Relaxed structures: In0.375Ga0.625As0.1875P0.8125/In0.25Al0.75As0.625P0.375 on In0.5Al0.5P(001)

Each layer is strained to the substrate's lattice, and an alloy is one quasirandom cell.

Bulk In0.375Ga0.625As0.1875P0.8125, strained in its (001) plane (3 As, 10 Ga, 6 In and 13 P atoms), relaxed in r2SCAN+rVV10:
32
Lattice="8.0243 0 0 0 8.0243 0 0 0 11.2256" pbc="T T T"
Ga 0.024 4.057 0.644
Ga 3.988 4.062 0.639
In 0.004 7.997 0.611
In 4.006 7.99 0.6
P 6.013 4.029 1.911
P 2.012 4.134 2.03
P 6.011 8.022 2.092
As 2.011 7.915 2.221
In 5.977 2.064 3.507
In 6.017 5.972 3.543
In 2.045 2.096 3.56
Ga 2.01 5.936 3.6
P 0.09 5.978 4.997
P 3.923 5.981 4.999
P 4.029 2.024 5.114
As 8.006 2.019 5.11
Ga 4.02 7.981 6.341
Ga 3.991 4.039 6.375
Ga 0.024 4.078 6.41
Ga 8.016 7.932 6.373
P 6.013 4.119 7.626
P 2.014 4.023 7.726
P 6.012 7.902 7.676
As 2.013 8.021 7.785
In 6.019 2.037 9.061
Ga 2.006 2.095 9.116
Ga 2.012 5.942 9.11
Ga 6.011 5.967 9.061
P 4.022 5.913 10.388
P 8.014 5.916 10.387
P 0.096 2.122 10.498
P 3.917 2.122 10.498

Bulk In0.25Al0.75As0.625P0.375, strained in its (001) plane (12 Al, 10 As, 4 In and 6 P atoms), relaxed in r2SCAN+rVV10:
32
Lattice="8.0243 0 0 0 8.0243 0 0 0 11.4084" pbc="T T T"
In 4.014 7.985 0.65
Al 0.022 4.058 0.696
Al 3.98 4.057 0.691
Al 8.017 7.976 0.652
P 6.021 4.03 1.915
P 6.12 8.013 2.019
P 1.988 4.029 2.088
As 1.905 8.016 2.202
In 6.057 2.041 3.472
Al 1.974 2.09 3.52
Al 1.975 5.941 3.535
In 6.057 5.988 3.498
As 3.936 2.121 4.966
As 3.934 5.904 4.969
As 0.084 2.028 5.082
As 0.087 5.996 5.083
Al 4.039 4.017 6.497
Al 7.999 4.018 6.501
Al 0.024 8.017 6.467
In 3.986 8.02 6.454
As 1.996 4.026 7.882
P 6.029 4.027 7.855
As 1.91 8.004 8.003
As 6.11 8.007 7.96
Al 6.05 2.081 9.249
Al 1.975 2.039 9.294
Al 6.044 5.938 9.319
Al 1.981 5.976 9.363
As 4.014 2.12 10.612
P 4.012 5.904 10.61
As 8.023 2.031 10.721
P 0.001 5.989 10.71

A superlattice of the two layers (17 Al, 20 As, 13 Ga, 18 In and 28 P atoms), relaxed in r2SCAN:
96
Lattice="8.0243 0 0 0 8.0243 0 0 0 33.9562" pbc="T T T"
In 3.988 8.013 0.635
In 0.017 0.002 0.665
Ga 3.968 4.05 0.702
Ga 0.044 4.037 0.754
P 6.003 4.028 1.955
P 6.004 0 2.11
P 2.022 4.11 2.118
As 2.015 7.929 2.277
In 5.971 2.056 3.538
In 2.051 2.085 3.638
Ga 2.013 5.941 3.64
In 6.011 5.981 3.569
P 0.086 5.979 5.017
P 3.925 5.984 5.027
As 7.993 2.015 5.142
P 4.041 2.021 5.158
Ga 3.993 4.042 6.396
Ga 0.018 4.08 6.424
Ga 8.012 7.929 6.39
Ga 4.022 7.977 6.363
P 6.012 4.121 7.638
P 2.011 4.023 7.732
P 6.01 7.899 7.681
As 2.012 8.02 7.787
In 6.017 2.032 9.054
Ga 2.006 2.091 9.111
Ga 2.013 5.946 9.104
Ga 6.009 5.972 9.056
P 4.025 5.917 10.373
P 8.01 5.926 10.362
P 0.093 2.109 10.477
P 3.918 2.115 10.486
Ga 0.014 4.059 11.808
Ga 3.995 4.062 11.832
In 4.013 7.987 11.816
In 8.023 7.993 11.826
P 6.028 4.031 13.087
P 1.991 4.143 13.17
P 6.012 8.021 13.314
As 2.013 7.903 13.418
In 2.022 2.121 14.686
In 6.004 2.084 14.698
In 6.036 5.951 14.737
Ga 1.994 5.903 14.764
P 3.91 5.868 16.132
P 4 2.14 16.214
P 0.106 5.972 16.205
As 0.015 2.022 16.295
Al 0.032 7.949 17.549
In 3.973 7.997 17.509
Al 3.964 4.026 17.599
Al 0.038 4.062 17.606
P 6.021 4.043 18.784
P 6.109 7.992 18.846
P 1.989 4.018 18.996
As 1.914 8.014 19.111
In 6.064 2.027 20.299
Al 1.973 2.087 20.406
Al 1.983 5.934 20.413
In 6.05 5.996 20.358
As 3.954 2.121 21.81
As 3.939 5.901 21.831
As 0.07 2.024 21.929
As 0.082 5.995 21.929
In 3.99 0 23.289
Al 4.045 4.012 23.337
Al 7.994 4.016 23.333
Al 0.021 8.015 23.298
As 1.994 4.026 24.702
P 6.032 4.027 24.681
As 1.907 8.006 24.816
As 6.113 8.006 24.779
Al 1.971 2.035 26.095
Al 6.055 2.076 26.052
Al 6.047 5.944 26.124
Al 1.978 5.983 26.167
As 4.015 2.109 27.39
P 4.014 5.92 27.392
As 8.022 2.027 27.514
P 8.022 5.999 27.507
Al 3.985 4.058 28.839
In 4.023 7.99 28.85
Al 0.021 4.058 28.873
Al 8.006 7.983 28.853
P 6.008 4.024 30.059
P 6.12 0.003 30.235
P 2.009 4.032 30.22
As 1.903 8.023 30.38
In 6.045 5.958 31.65
Al 1.993 2.116 31.653
In 6.038 2.082 31.662
Al 1.988 5.928 31.663
As 3.907 2.133 33.147
As 3.922 5.912 33.109
As 0.113 2.149 33.184
As 0.099 5.896 33.169
